Relaxed structures from a DFT study of these cases:
- MoCl5 adsorbed on a full inhibitor layer of pivalic acid (bound by tBuCOOH + OH* → C5H9O2* + H2O; 2.8 per nm²) on amorphous SiO2 with 4.1 OH per nm²
- the reaction [C5H9O2]* + MoCl5 → Cl* + [C5H9O2]MoCl4 at a full inhibitor layer of pivalic acid (bound by tBuCOOH + OH* → C5H9O2* + H2O; 2.8 per nm²) on amorphous SiO2 with 4.1 OH per nm²
- the reaction O-H* + MoCl5 → O-MoCl4* + HCl at a full inhibitor layer of pivalic acid (bound by tBuCOOH + OH* → C5H9O2* + H2O; 2.8 per nm²) on amorphous SiO2 with 4.1 OH per nm²
- MoCl5 adsorbed on a full inhibitor layer of pivalic acid (bound by tBuCOOH + OH* → C5H9O2* + H2O; 2.8 per nm²), less one molecule per cell, on amorphous SiO2 with 4.1 OH per nm²
- the reaction O-H* + MoCl5 → O-MoCl4* + HCl at a full inhibitor layer of pivalic acid (bound by tBuCOOH + OH* → C5H9O2* + H2O; 2.8 per nm²), less one molecule per cell, on amorphous SiO2 with 4.1 OH per nm²
- the reaction [C5H9O2]* + MoCl5 → Cl* + [C5H9O2]MoCl4 at a full inhibitor layer of pivalic acid (bound by tBuCOOH + OH* → C5H9O2* + H2O; 2.8 per nm²), less one molecule per cell, on amorphous SiO2 with 4.1 OH per nm²

They can include metastable forms and reference structures, such as a clean host or a free molecule. Learned potentials proposed many of the starting structures, and made any amorphous part.

A slab (C20Cl4H43MoO64Si29, net moment 1 μB), relaxed in r2SCAN+rVV10 with the first 34 atoms held:
161
Lattice="12.0481 0 0 -0.1842 12.0409 0 0 0 30" pbc="T T F"
H 6.495 8.504 6
H 1.397 2.37 6.221
H 5.891 4.253 6.189
H 11.44 11.547 6.235
O 0.269 11.591 6.618
O 0.771 2.226 6.933
O 8.161 3.645 7.092
H 10.633 4.226 7.212
Si 6.606 3.958 7.436
Si 6.571 8.685 7.449
Si 0.771 0.764 7.654
O 7.192 10.182 7.744
H 2.94 4.14 7.884
Si 9.444 3.98 8.027
O 5.941 2.668 8.148
O 7.549 7.546 8.092
O 5.076 8.57 8.086
O 2.237 0.405 8.21
O 6.488 5.182 8.481
O 9.145 0.083 8.704
O 11.695 0.874 8.784
O 9.067 5.368 8.81
O 3.884 10.753 8.875
O 9.703 2.679 8.951
Si 7.654 6.183 8.968
Si 7.948 10.878 9.001
Si 3.326 0.06 9.346
Si 10.2 1.178 9.301
Si 4.285 9.267 9.312
O 8.806 9.659 9.647
O 2.968 8.441 9.835
O 6.863 11.426 10.101
O 5.329 9.28 10.562
O 2.308 11.819 10.685
Si 3.003 4.297 9.328
O 3.004 5.893 9.467
O 4.478 1.161 9.659
Si 5.36 2.518 9.669
O 4.372 3.745 9.988
O 1.784 3.597 10.137
O 7.291 6.458 10.513
Si 2.838 7.023 10.576
O 6.515 2.638 10.825
O 10.334 1.111 10.906
Si 9.196 9.455 11.21
O 1.402 6.774 11.299
O 10.682 9.98 11.441
O 11.729 3.295 11.576
O 4.128 7.044 11.576
Si 1.303 3.318 11.663
O 9.003 7.942 11.734
Si 7.118 11.471 11.72
O 9.033 3.17 11.794
Si 10.457 2.369 11.933
Si 4.974 8.403 11.92
Si 7.596 2.441 12.021
Si 7.66 7.061 11.953
Si 1.984 0.305 12.117
O 7.924 0.864 12.069
O 8.187 10.345 12.097
O 1.959 1.931 12.201
O 0.299 11.815 12.228
O 6.405 7.939 12.524
O 1.761 4.565 12.626
Si 11.444 10.597 12.722
Si 1.218 6.094 12.772
O 5.928 11.26 12.811
O 4.015 9.253 12.9
O 7.955 5.873 13.002
O 0.289 9.346 13.221
O 2.773 11.62 13.178
O 10.748 1.809 13.414
O 11.779 6.023 13.438
O 7.104 2.778 13.547
H 4.65 6.194 13.699
O 1.969 7.203 13.707
O 10.394 11.218 13.807
Si 3.335 10.315 13.928
H 5.338 4.669 14.285
Si 1.158 8.503 14.287
Si 10.317 0.649 14.439
Si 5.892 11.337 14.447
C 4.65 5.483 14.521
Si 8.592 5.638 14.461
O 9.272 4.194 14.59
H 3.645 5.07 14.615
O 8.777 0.961 14.818
O 9.685 6.79 14.769
Si 7.437 1.86 14.86
Si 11.27 6.55 14.902
O 2.244 9.544 14.851
O 4.473 10.803 14.945
O 1.059 0.381 14.985
O 6.222 0.805 14.965
O 7.032 10.398 15.173
O 0.083 7.867 15.321
H 9.531 3.851 15.478
O 7.337 5.719 15.545
H 4.164 8.097 15.471
C 6.422 6.665 15.737
O 6.73 7.852 15.757
O 11.107 0.78 15.887
C 5.01 6.146 15.864
C 0.392 0.581 15.974
O 1.568 4.99 16.245
O 11.451 5.539 16.183
H 3.048 6.918 16.176
C 4.071 7.291 16.193
O 7.346 2.688 16.285
Cl 9.708 9.355 16.278
H 2.997 0.356 16.707
H 5.608 4.255 16.737
C 0.589 5.362 16.839
Mo 7.501 9.702 16.82
H 3.9 4.673 16.924
C 4.917 5.067 16.944
H 2.501 2.033 16.966
O 9.422 3.116 17.006
H 4.286 7.705 17.179
H 1.216 10.493 17.224
C 2.406 1.012 17.345
C 8.255 2.902 17.264
C 0.939 0.578 17.385
Cl 5.426 10.145 17.782
Cl 8.238 11.588 17.839
H 0.118 2.516 17.908
H 5.113 5.472 17.938
H 1.59 7.613 17.945
H 11.872 7.763 17.907
H 11.658 10.83 17.906
C 0.649 11.162 17.875
H 5.558 2.808 18.189
H 7.156 5.07 18.174
C 0.12 1.494 18.291
C 0.531 5.726 18.312
H 2.822 0.977 18.354
H 11.134 1.162 18.36
C 0.66 7.262 18.395
H 6.353 1.272 18.537
H 10.422 5.86 18.461
Cl 7.773 8.091 18.478
C 7.686 2.988 18.674
H 2.654 5.44 18.656
C 6.314 2.328 18.807
H 11.054 4.249 18.804
H 1.687 3.991 18.947
C 11.242 5.315 18.927
H 1.068 11.096 18.881
C 7.615 4.502 18.977
C 1.704 5.078 19.045
H 8.615 4.9 19.14
H 0.557 1.5 19.293
H 0.662 7.546 19.449
H 9.672 2.755 19.533
H 8.683 1.289 19.629
C 8.663 2.376 19.684
H 5.994 2.399 19.848
H 7.027 4.654 19.884
H 11.25 5.55 19.993
H 1.648 5.329 20.105
H 8.337 2.655 20.687

A slab (C20H44O64Si29), relaxed in r2SCAN+rVV10 with the first 34 atoms held:
157
Lattice="12.0481 0 0 -0.1842 12.0409 0 0 0 27.5" pbc="T T F"
H 6.495 8.504 6
H 1.397 2.37 6.221
H 5.891 4.253 6.189
H 11.44 11.547 6.235
O 0.269 11.591 6.618
O 0.771 2.226 6.933
O 8.161 3.645 7.092
H 10.633 4.226 7.212
Si 6.606 3.958 7.436
Si 6.571 8.685 7.449
Si 0.771 0.764 7.654
O 7.192 10.182 7.743
H 2.94 4.14 7.884
Si 9.444 3.98 8.027
O 5.941 2.668 8.148
O 7.549 7.546 8.092
O 5.076 8.57 8.086
O 2.237 0.405 8.21
O 6.488 5.182 8.481
O 9.145 0.083 8.704
O 11.695 0.874 8.784
O 9.067 5.368 8.81
O 3.884 10.753 8.875
O 9.703 2.679 8.951
Si 7.654 6.183 8.968
Si 7.948 10.878 9
Si 3.326 0.06 9.347
Si 10.2 1.178 9.301
Si 4.285 9.267 9.312
O 8.806 9.659 9.647
O 2.968 8.441 9.835
O 6.863 11.426 10.101
O 5.329 9.28 10.562
O 2.308 11.819 10.685
Si 3.005 4.293 9.331
O 3.016 5.89 9.454
O 4.474 1.161 9.66
Si 5.357 2.516 9.657
O 4.371 3.739 9.992
O 1.791 3.6 10.157
O 7.322 6.445 10.525
Si 2.858 7.019 10.565
O 6.551 2.643 10.757
O 10.332 1.093 10.908
Si 9.193 9.474 11.217
O 1.416 6.784 11.273
O 10.686 9.989 11.473
O 11.739 3.253 11.596
O 4.134 7.027 11.576
Si 1.308 3.303 11.68
O 9.01 7.962 11.743
Si 7.095 11.484 11.713
O 9.053 3.162 11.8
Si 4.976 8.392 11.914
Si 10.46 2.338 11.951
Si 7.596 2.462 11.975
Si 7.676 7.069 11.967
Si 1.996 0.284 12.134
O 7.903 0.88 12.08
O 8.175 10.365 12.09
O 1.979 1.919 12.22
O 0.301 11.826 12.309
O 6.407 7.937 12.506
O 1.718 4.568 12.646
Si 1.192 6.11 12.733
O 5.852 11.29 12.732
Si 11.423 10.605 12.771
O 4.004 9.241 12.88
O 7.998 5.911 13.043
O 2.743 11.596 13.238
O 11.72 6.132 13.315
O 0.283 9.374 13.304
O 10.742 1.773 13.438
O 7.021 2.873 13.442
O 1.948 7.166 13.725
O 10.318 11.212 13.818
Si 3.367 10.283 13.95
Si 1.169 8.486 14.325
Si 10.187 0.643 14.443
Si 5.923 11.37 14.385
Si 8.588 5.69 14.521
O 9.187 4.207 14.662
O 6.105 0.88 14.826
O 8.682 1.117 14.789
Si 7.302 1.951 14.752
Si 11.325 6.524 14.856
O 9.745 6.768 14.899
O 2.317 9.46 14.882
O 4.542 10.747 14.941
O 7.202 10.656 15.029
H 7.233 9.677 15.072
O 7.27 8.027 15.204
O 0.088 7.848 15.363
O 0.676 11.892 15.467
H 9.345 3.895 15.584
O 7.394 5.872 15.684
O 11.875 5.26 15.766
H 1.304 3.28 15.949
H 4.252 6.961 15.925
C 6.95 7.107 15.932
O 10.86 0.616 15.951
O 7.163 2.809 16.148
H 4.745 8.654 16.099
C 11.814 11.976 16.252
C 4.673 7.698 16.613
H 10.897 9.498 16.736
H 2.42 5.386 16.756
H -0.018 2.563 16.873
C 0.937 3.082 16.955
C 11.811 5.292 17.124
C 6.048 7.258 17.139
C 7.981 2.799 17.219
O 9.107 3.249 17.161
H 1.327 9.923 17.2
H 6.906 0.3 17.341
H 5.51 5.164 17.299
H 9.688 10.651 17.319
H 1.652 2.423 17.453
H 3.985 7.813 17.453
H 6.727 9.303 17.462
C 10.669 10.22 17.52
C 11.755 11.311 17.617
O 11.06 6.033 17.704
H 5.334 2.241 17.755
C 0.778 4.367 17.768
C 2.105 5.145 17.772
H 8.57 0.345 17.937
C 5.932 5.955 17.919
C 1.058 10.68 17.935
H 1.851 11.43 17.941
C 6.646 8.367 18.017
C 7.539 0.614 18.171
H 2.882 4.527 18.23
H 6.908 5.623 18.279
H 2.018 6.073 18.341
H 10.673 0.854 18.42
C 7.399 2.127 18.448
H 7.64 8.09 18.378
H 10.626 9.679 18.468
C 5.919 2.457 18.649
C 11.559 0.285 18.7
H 5.278 6.105 18.781
H 0.323 0.989 18.884
H 5.778 3.504 18.919
H 5.997 8.529 18.88
H 1.014 10.209 18.92
H 7.232 0.067 19.064
H 11.429 3.527 19.191
C 0.332 4.06 19.194
H 5.535 1.844 19.467
H 9.256 2.236 19.573
H 11.168 11.794 19.632
C 8.21 2.518 19.68
H 1.08 3.434 19.687
H 0.204 4.976 19.77
H 8.169 3.595 19.85
H 7.802 2.013 20.557

A slab (C20Cl5H44MoO64Si29, net moment 1 μB), relaxed in r2SCAN+rVV10 with the first 34 atoms held:
163
Lattice="12.0481 0 0 -0.1842 12.0409 0 0 0 30" pbc="T T F"
H 6.495 8.504 6
H 1.397 2.37 6.221
H 5.891 4.253 6.189
H 11.44 11.547 6.235
O 0.269 11.591 6.618
O 0.771 2.226 6.933
O 8.161 3.645 7.092
H 10.633 4.226 7.212
Si 6.606 3.958 7.436
Si 6.571 8.685 7.449
Si 0.771 0.764 7.654
O 7.192 10.182 7.744
H 2.94 4.14 7.884
Si 9.444 3.98 8.027
O 5.941 2.668 8.148
O 7.549 7.546 8.092
O 5.076 8.57 8.086
O 2.237 0.405 8.21
O 6.488 5.182 8.481
O 9.145 0.083 8.704
O 11.695 0.874 8.784
O 9.067 5.368 8.81
O 3.884 10.753 8.875
O 9.703 2.679 8.951
Si 7.654 6.183 8.968
Si 7.948 10.878 9.001
Si 3.326 0.06 9.346
Si 10.2 1.178 9.301
Si 4.285 9.267 9.312
O 8.806 9.659 9.647
O 2.968 8.441 9.835
O 6.863 11.426 10.101
O 5.329 9.28 10.562
O 2.308 11.819 10.685
Si 2.996 4.293 9.332
O 2.987 5.889 9.472
O 4.472 1.164 9.662
Si 5.358 2.519 9.662
O 4.365 3.741 9.99
O 1.779 3.593 10.151
O 7.317 6.457 10.52
Si 2.843 7.025 10.58
O 6.543 2.648 10.775
O 10.337 1.097 10.909
Si 9.202 9.478 11.213
O 1.406 6.799 11.307
O 10.701 9.989 11.447
O 11.742 3.246 11.627
O 4.129 7.027 11.581
Si 1.311 3.304 11.678
O 9.015 7.966 11.739
Si 7.1 11.486 11.713
O 9.054 3.156 11.821
Si 4.977 8.391 11.909
Si 10.46 2.327 11.97
Si 7.592 2.462 11.996
Si 7.676 7.081 11.961
Si 2.004 0.286 12.132
O 7.908 0.881 12.079
O 8.179 10.365 12.084
O 1.999 1.921 12.208
O 0.308 11.837 12.328
O 6.406 7.945 12.508
O 1.737 4.572 12.637
O 5.858 11.299 12.734
Si 1.197 6.11 12.766
Si 11.43 10.598 12.756
O 3.999 9.255 12.855
O 7.992 5.92 13.028
O 0.311 9.366 13.256
O 2.752 11.618 13.257
O 11.743 6.078 13.401
O 10.744 1.747 13.454
O 7.017 2.864 13.468
O 1.945 7.168 13.758
O 10.278 11.186 13.76
Si 3.382 10.283 13.942
Si 1.17 8.51 14.326
Si 10.17 0.598 14.434
Si 5.943 11.374 14.387
H 3.952 2.681 14.482
Si 8.568 5.712 14.514
O 9.159 4.228 14.646
H 1.495 1.608 14.735
O 6.103 0.881 14.842
O 8.682 1.11 14.79
Si 7.307 1.95 14.788
H 1.128 3.334 14.867
Si 11.307 6.556 14.911
O 9.722 6.801 14.886
O 2.341 9.46 14.872
O 4.566 10.73 14.933
H 3.379 4.271 14.989
O 7.233 10.674 15.016
H 7.258 9.695 15.093
O 7.301 8.071 15.225
C 1.378 2.437 15.43
C 3.741 3.307 15.35
H 4.351 7.839 15.38
O 0.057 7.908 15.351
O 0.458 11.362 15.476
H 9.356 3.905 15.56
O 7.344 5.899 15.641
H 4.477 6.083 15.578
H 3.376 0.624 15.809
O 10.841 0.493 15.941
H 4.672 3.459 15.9
C 6.877 7.134 15.875
H 0.546 2.212 16.093
C 4.477 7.037 16.107
C 2.68 2.619 16.206
O 7.185 2.766 16.214
Cl 11.774 5.173 16.313
C 11.643 11.656 16.264
C 3.185 1.238 16.687
H 3.627 7.052 16.793
H 5.646 9.396 16.846
C 5.78 7.222 16.907
H 10.392 9.359 16.927
O 9.19 3.258 17.084
C 8.071 2.822 17.24
H 2.433 0.742 17.301
H 4.108 1.322 17.261
H 0.776 9.392 17.347
H 9.357 10.732 17.332
C 2.439 3.359 17.479
H 5.841 5.134 17.478
H 6.726 0.47 17.568
C 5.798 8.599 17.571
C 10.251 10.183 17.629
C 11.499 11.087 17.661
H 8.449 0.329 17.944
C 5.913 6.114 17.945
C 0.674 10.245 18.017
H 1.594 10.827 17.967
H 5.488 2.678 18.077
O 1.326 3.334 18.104
O 3.368 3.96 18.123
H 6.743 8.774 18.09
C 7.496 0.719 18.301
H 4.989 8.648 18.303
H 10.675 0.833 18.376
C 7.568 2.239 18.546
H 6.865 6.179 18.479
H 10.091 9.764 18.624
C 11.504 0.19 18.663
H 0.354 0.808 18.728
H 5.104 6.204 18.671
C 6.178 2.753 18.913
Cl 1.721 6.352 19
H 0.563 9.867 19.035
H 7.25 0.221 19.241
H 6.209 3.792 19.239
H 9.548 2.176 19.462
H 5.782 2.156 19.737
C 8.553 2.566 19.665
H 11.122 11.819 19.655
H 8.64 3.645 19.8
Mo 2.166 4.233 19.808
Cl 2.752 2.074 20.457
H 8.191 2.131 20.598
Cl 0.15 4.058 20.759
Cl 3.87 5.043 21.041

A slab (C15ClH35O62Si29), relaxed in r2SCAN+rVV10 with the first 34 atoms held:
142
Lattice="12.0481 0 0 -0.1842 12.0409 0 0 0 30" pbc="T T F"
H 6.495 8.504 6
H 1.397 2.37 6.221
H 5.891 4.253 6.189
H 11.44 11.547 6.235
O 0.269 11.591 6.618
O 0.771 2.226 6.933
O 8.161 3.645 7.092
H 10.633 4.226 7.212
Si 6.606 3.958 7.436
Si 6.571 8.685 7.449
Si 0.771 0.764 7.654
O 7.192 10.182 7.744
H 2.94 4.14 7.884
Si 9.444 3.98 8.027
O 5.941 2.668 8.148
O 7.549 7.546 8.092
O 5.076 8.57 8.086
O 2.237 0.405 8.21
O 6.488 5.182 8.481
O 9.145 0.083 8.704
O 11.695 0.874 8.784
O 9.067 5.368 8.81
O 3.884 10.753 8.875
O 9.703 2.679 8.951
Si 7.654 6.183 8.968
Si 7.948 10.878 9.001
Si 3.326 0.06 9.346
Si 10.2 1.178 9.301
Si 4.285 9.267 9.312
O 8.806 9.659 9.647
O 2.968 8.441 9.835
O 6.863 11.426 10.101
O 5.329 9.28 10.562
O 2.308 11.819 10.685
Si 3.004 4.296 9.329
O 3.006 5.892 9.457
O 4.471 1.163 9.656
Si 5.353 2.517 9.656
O 4.373 3.746 9.988
O 1.793 3.601 10.153
O 7.326 6.441 10.528
Si 2.849 7.021 10.569
O 6.537 2.635 10.767
O 10.328 1.101 10.906
Si 9.188 9.479 11.22
O 1.404 6.792 11.277
O 10.669 10.008 11.497
O 11.729 3.279 11.562
O 4.13 7.026 11.577
Si 1.299 3.31 11.672
O 9.015 7.964 11.738
Si 7.09 11.483 11.715
O 9.035 3.175 11.771
Si 10.45 2.366 11.923
Si 4.979 8.386 11.915
Si 7.591 2.454 11.976
Si 7.687 7.066 11.967
Si 1.991 0.289 12.132
O 7.907 0.874 12.082
O 8.163 10.359 12.095
O 1.965 1.924 12.212
O 0.298 11.82 12.277
O 6.41 7.924 12.511
O 1.705 4.578 12.641
Si 1.177 6.118 12.737
O 5.845 11.285 12.732
Si 11.416 10.626 12.787
O 4.008 9.221 12.899
O 8.04 5.923 13.048
O 2.75 11.581 13.214
O 11.709 6.124 13.346
O 0.253 9.385 13.333
O 10.731 1.821 13.409
O 7.036 2.851 13.455
O 1.922 7.189 13.722
Si 3.361 10.279 13.948
O 10.36 11.256 13.869
Si 1.143 8.496 14.344
Si 5.922 11.345 14.387
Si 10.239 0.705 14.451
Si 8.59 5.648 14.533
O 9.194 4.163 14.647
O 6.138 0.85 14.837
O 8.718 1.098 14.823
Si 7.329 1.926 14.762
Si 11.339 6.491 14.902
O 2.288 9.488 14.892
O 4.531 10.744 14.944
O 9.749 6.701 14.991
H 4.245 7.239 14.958
O 7.19 10.6 15.015
O 0.993 0.489 15.072
H 7.178 9.629 15.116
H 4.544 5.516 15.244
O 0.075 7.839 15.387
O 7.162 7.954 15.351
H 9.368 3.876 15.574
O 7.323 5.76 15.614
C 4.358 6.477 15.728
O 11.002 0.843 15.92
C 6.732 6.937 15.854
C 0.287 0.638 16.039
Cl -0.065 4.986 16.119
O 7.179 2.782 16.153
H 3.415 6.409 16.275
H 5.077 8.977 16.612
C 5.489 6.841 16.71
H 2.699 1.438 17.038
H 2.493 11.72 16.954
C 7.995 2.769 17.226
O 9.081 3.304 17.196
H 7.655 0.099 17.303
H 5.788 4.775 17.293
C 5.203 8.194 17.358
C 2.287 0.539 17.498
C 0.76 0.564 17.477
H 0.37 10.432 17.48
H 5.538 1.475 17.557
C 5.633 5.744 17.764
H 0.649 2.695 17.901
H 4.28 8.126 17.938
H 6.012 8.486 18.031
C 0.019 11.292 18.054
H 10.977 11.287 18.052
C 8.035 0.563 18.216
H 9.124 0.578 18.165
H 11.192 1.833 18.217
C 0.229 1.759 18.275
C 7.474 1.988 18.418
H 4.721 5.698 18.362
H 6.472 5.944 18.435
H 2.635 0.486 18.531
C 5.947 1.927 18.461
H 5.508 2.918 18.582
H 0.365 11.178 19.084
H 7.545 11.988 19.064
H 5.643 1.318 19.315
H 0.521 1.652 19.321
C 8.036 2.591 19.704
H 9.124 2.63 19.678
H 7.662 3.606 19.855
H 7.727 1.983 20.556

A slab (C15Cl5H36MoO63Si29, net moment 1 μB), relaxed in r2SCAN+rVV10 with the first 34 atoms held:
149
Lattice="12.0481 0 0 -0.1842 12.0409 0 0 0 27.5" pbc="T T F"
H 6.495 8.504 6
H 1.397 2.37 6.221
H 5.891 4.253 6.189
H 11.44 11.547 6.235
O 0.269 11.591 6.618
O 0.771 2.226 6.933
O 8.161 3.645 7.092
H 10.633 4.226 7.212
Si 6.606 3.958 7.436
Si 6.571 8.685 7.449
Si 0.771 0.764 7.654
O 7.192 10.182 7.743
H 2.94 4.14 7.884
Si 9.444 3.98 8.027
O 5.941 2.668 8.148
O 7.549 7.546 8.092
O 5.076 8.57 8.086
O 2.237 0.405 8.21
O 6.488 5.182 8.481
O 9.145 0.083 8.704
O 11.695 0.874 8.784
O 9.067 5.368 8.81
O 3.884 10.753 8.875
O 9.703 2.679 8.951
Si 7.654 6.183 8.968
Si 7.948 10.878 9
Si 3.326 0.06 9.347
Si 10.2 1.178 9.301
Si 4.285 9.267 9.312
O 8.806 9.659 9.647
O 2.968 8.441 9.835
O 6.863 11.426 10.101
O 5.329 9.28 10.562
O 2.308 11.819 10.685
Si 3.016 4.302 9.333
O 3.016 5.896 9.473
O 4.469 1.164 9.659
Si 5.364 2.512 9.67
O 4.386 3.746 9.989
O 1.805 3.609 10.161
O 7.31 6.452 10.52
Si 2.844 7.026 10.585
O 6.518 2.6 10.827
O 10.339 1.106 10.901
Si 9.2 9.471 11.209
O 1.403 6.792 11.294
O 10.688 10.01 11.448
O 11.721 3.295 11.548
O 4.127 7.039 11.592
Si 1.291 3.334 11.675
O 9.024 7.956 11.721
Si 7.104 11.469 11.714
O 9.022 3.167 11.79
Si 10.448 2.375 11.912
Si 4.979 8.398 11.919
Si 7.598 2.411 12.024
Si 7.682 7.079 11.954
Si 1.999 0.305 12.125
O 7.961 0.841 12.087
O 8.173 10.342 12.083
O 1.954 1.939 12.219
O 0.308 11.843 12.33
O 6.412 7.938 12.517
O 1.685 4.588 12.659
Si 11.432 10.601 12.749
O 5.855 11.307 12.734
Si 1.153 6.136 12.766
O 4.005 9.257 12.882
O 8.023 5.931 13.028
O 2.742 11.629 13.245
O 0.296 9.376 13.261
O 10.75 1.809 13.384
O 11.697 6.152 13.378
O 7.101 2.727 13.546
O 1.927 7.203 13.736
O 10.357 11.217 13.818
Si 3.364 10.301 13.947
Si 1.14 8.513 14.341
Si 10.349 0.667 14.432
Si 5.972 11.241 14.386
Si 8.601 5.732 14.514
H 4.564 6.906 14.455
O 9.205 4.254 14.669
H 5.025 5.212 14.701
O 7.114 10.186 14.754
Si 7.45 1.834 14.87
Si 11.316 6.543 14.949
O 9.711 6.83 14.921
O 2.274 9.528 14.877
O 4.535 10.761 14.94
O 6.333 0.685 14.983
O 8.869 1.041 14.957
C 4.541 6.074 15.159
H 3.494 5.832 15.341
O 0.052 7.917 15.373
H 7.795 10.274 15.436
H 2.387 1.784 15.457
O 7.262 5.871 15.501
H 9.343 4.008 15.613
O 11.443 0.658 15.681
H 1.933 0.106 15.812
H 11.593 4.51 16.023
O 11.833 5.454 15.998
O 11.293 2.828 16.126
O 7.257 2.737 16.214
C 2.178 1.069 16.257
C 11.866 1.774 16.298
C 6.663 6.723 16.291
C 5.189 6.457 16.492
H 4.633 8.561 16.476
O 7.283 7.639 16.837
Cl 9.49 9.913 16.78
H 3.087 0.95 16.85
H 5.524 4.364 16.998
H 1.661 3.639 17.105
C 4.497 7.674 17.097
C 1.037 1.557 17.166
H 3.427 7.469 17.17
C 7.974 3.035 17.323
O 8.899 3.812 17.274
C 5.1 5.257 17.456
H 6.02 1.064 17.683
H 4.044 5.07 17.664
H 0.237 11.581 17.736
H 8.561 0.497 17.821
C 1.417 2.871 17.841
H 4.872 7.893 18.096
C 0.715 0.477 18.21
Cl 9.835 7.004 18.225
Cl 6.581 10.202 18.22
H 5.411 2.542 18.444
H 5.605 5.465 18.4
Mo 8.297 8.667 18.397
C 6.152 1.743 18.525
H 2.29 2.71 18.477
H 0.603 3.251 18.459
C 7.569 2.307 18.588
C 8.597 1.159 18.689
H 1.604 0.295 18.817
H 9.607 1.562 18.781
H 11.958 0.794 18.875
H 5.951 1.188 19.443
H 8.376 0.558 19.572
H 7.023 4.074 19.738
C 7.733 3.246 19.784
H 8.738 3.664 19.822
Cl 7.044 7.439 19.916
Cl 9.355 9.773 20.062
H 7.548 2.69 20.705

A slab (C15Cl5H36MoO63Si29, net moment 1 μB), relaxed in r2SCAN+rVV10 with the first 34 atoms held:
149
Lattice="12.0481 0 0 -0.1842 12.0409 0 0 0 27.5" pbc="T T F"
H 6.495 8.504 6
H 1.397 2.37 6.221
H 5.891 4.253 6.189
H 11.44 11.547 6.235
O 0.269 11.591 6.618
O 0.771 2.226 6.933
O 8.161 3.645 7.092
H 10.633 4.226 7.212
Si 6.606 3.958 7.436
Si 6.571 8.685 7.449
Si 0.771 0.764 7.654
O 7.192 10.182 7.743
H 2.94 4.14 7.884
Si 9.444 3.98 8.027
O 5.941 2.668 8.148
O 7.549 7.546 8.092
O 5.076 8.57 8.086
O 2.237 0.405 8.21
O 6.488 5.182 8.481
O 9.145 0.083 8.704
O 11.695 0.874 8.784
O 9.067 5.368 8.81
O 3.884 10.753 8.875
O 9.703 2.679 8.951
Si 7.654 6.183 8.968
Si 7.948 10.878 9
Si 3.326 0.06 9.347
Si 10.2 1.178 9.301
Si 4.285 9.267 9.312
O 8.806 9.659 9.647
O 2.968 8.441 9.835
O 6.863 11.426 10.101
O 5.329 9.28 10.562
O 2.308 11.819 10.685
Si 3.005 4.301 9.334
O 3.007 5.896 9.483
O 4.47 1.164 9.658
Si 5.359 2.515 9.669
O 4.377 3.746 9.987
O 1.792 3.608 10.159
O 7.319 6.447 10.525
Si 2.845 7.03 10.592
O 6.506 2.613 10.831
O 10.34 1.103 10.896
Si 9.196 9.474 11.211
O 1.411 6.806 11.316
O 10.685 10.007 11.449
O 11.717 3.298 11.563
O 4.128 7.045 11.6
Si 1.287 3.333 11.679
O 9.023 7.96 11.729
Si 7.103 11.477 11.715
O 9.019 3.174 11.76
Si 10.44 2.374 11.904
Si 4.978 8.405 11.923
Si 7.6 2.422 12.015
Si 7.686 7.076 11.961
Si 1.994 0.307 12.122
O 7.958 0.852 12.071
O 8.172 10.349 12.086
O 1.95 1.938 12.212
O 0.309 11.83 12.323
O 6.413 7.938 12.515
O 1.702 4.585 12.655
Si 11.451 10.576 12.745
O 5.858 11.33 12.744
Si 1.176 6.129 12.78
O 4.008 9.278 12.879
O 8.029 5.935 13.046
O 0.321 9.342 13.226
O 2.732 11.642 13.251
O 10.712 1.77 13.36
O 11.717 6.145 13.386
O 7.127 2.738 13.549
O 1.95 7.182 13.77
Si 3.357 10.314 13.948
O 10.408 11.174 13.854
Si 1.146 8.502 14.338
Si 10.353 0.636 14.422
Si 5.951 11.283 14.397
O 9.334 4.194 14.52
Si 8.666 5.649 14.494
H 5.012 5.098 14.695
H 5.326 7.631 14.715
O 7.111 10.249 14.768
O 8.845 0.951 14.902
Si 7.476 1.819 14.853
O 2.264 9.537 14.872
O 4.516 10.794 14.945
O 6.297 0.735 14.995
Si 11.343 6.523 14.959
O 9.73 6.769 14.959
H 9.599 3.822 15.394
O 0.045 7.922 15.37
O 7.343 5.658 15.517
H 7.681 10.264 15.549
O 0.089 2.811 15.55
H 3.78 7.585 15.574
O 11.361 0.722 15.729
C 4.729 5.104 15.748
C 4.861 7.607 15.701
H 11.951 4.473 15.81
H 3.638 5.122 15.805
O 11.859 5.426 16.001
H 2.709 1.333 16.109
C 0.064 1.759 16.148
O 7.415 2.705 16.241
H 5.084 4.179 16.205
H 5.142 8.509 16.243
H 1.698 11.814 16.311
C 6.778 6.398 16.435
C 5.269 6.336 16.475
C 2.157 0.703 16.811
O 9.504 3.132 16.93
Cl 9.349 9.697 16.86
O 7.451 7.15 17.145
C 8.361 2.827 17.2
C 0.911 1.428 17.358
H 1.888 3.372 17.376
H 2.819 0.454 17.643
H 3.63 6.528 17.831
H 6.867 0.697 17.94
C 4.715 6.423 17.896
H 11.785 11.589 17.86
C 1.315 2.731 18.047
H 5.777 2.974 18.143
C 0.162 0.505 18.322
H 8.558 0.454 18.418
H 0.437 3.29 18.377
Cl 10.171 6.952 18.367
H 5.109 7.285 18.431
Cl 6.498 9.683 18.432
H 4.933 5.524 18.472
C 7.642 1.005 18.644
C 7.866 2.529 18.595
Mo 8.405 8.374 18.579
H 11.279 0.961 18.661
H 6.697 4.344 18.81
H 1.93 2.504 18.92
C 6.549 3.263 18.856
H 0.788 0.318 19.197
H 9.861 2.444 19.457
H 7.321 0.723 19.649
C 8.915 2.96 19.616
H 9.101 4.034 19.558
H 6.198 3.022 19.861
Cl 9.367 9.692 20.143
Cl 7.418 7.05 20.196
H 8.557 2.726 20.62
